Relaxed structures: Fm-3m PbS(111) on R-3m GaGeTe(0001)

2 cells of PbS(111) on 2 of GaGeTe(0001), with [10-1] along [1-210]; the film is strained by −3.6% and −3.6% in the plane and +4.3% along its normal. The learned potential PET-MAD placed the film on the substrate, for up to three pairs of terminations. DFT then relaxed up to 6 Å on each side of the interface, with the rest of the substrate held and the rest of the film rigid, and the same atoms of each slab alone.

The strained slab of Fm-3m PbS(111) alone (14 Pb and 14 S atoms), relaxed in r2SCAN+rVV10:
28
Lattice="4.0539 0 0 0 7.0215 0 0 0 38.4" pbc="T T F"
Pb 2.022 3.417 7.013
S 4.05 4.705 8.277
S 2.021 1.282 8.58
Pb 4.049 2.407 10.219
Pb 2.022 5.949 10.275
S 4.048 0.062 11.942
S 2.021 3.629 12.124
Pb 2.02 1.272 13.827
Pb 4.047 4.783 13.827
S 4.047 2.442 15.617
S 2.02 5.953 15.617
Pb 4.047 0.102 17.408
Pb 2.02 3.613 17.408
S 2.02 1.272 19.199
S 4.047 4.783 19.199
Pb 4.047 2.442 20.989
Pb 2.02 5.953 20.989
S 4.047 0.102 22.78
S 2.02 3.613 22.78
Pb 2.02 1.272 24.571
Pb 4.047 4.783 24.571
S 2.022 5.911 26.299
S 4.049 2.501 26.453
Pb 2.024 3.619 28.15
Pb 4.051 0.134 28.195
S 2.024 1.222 29.851
S 4.05 4.899 30.138
Pb 2.024 6.155 31.448
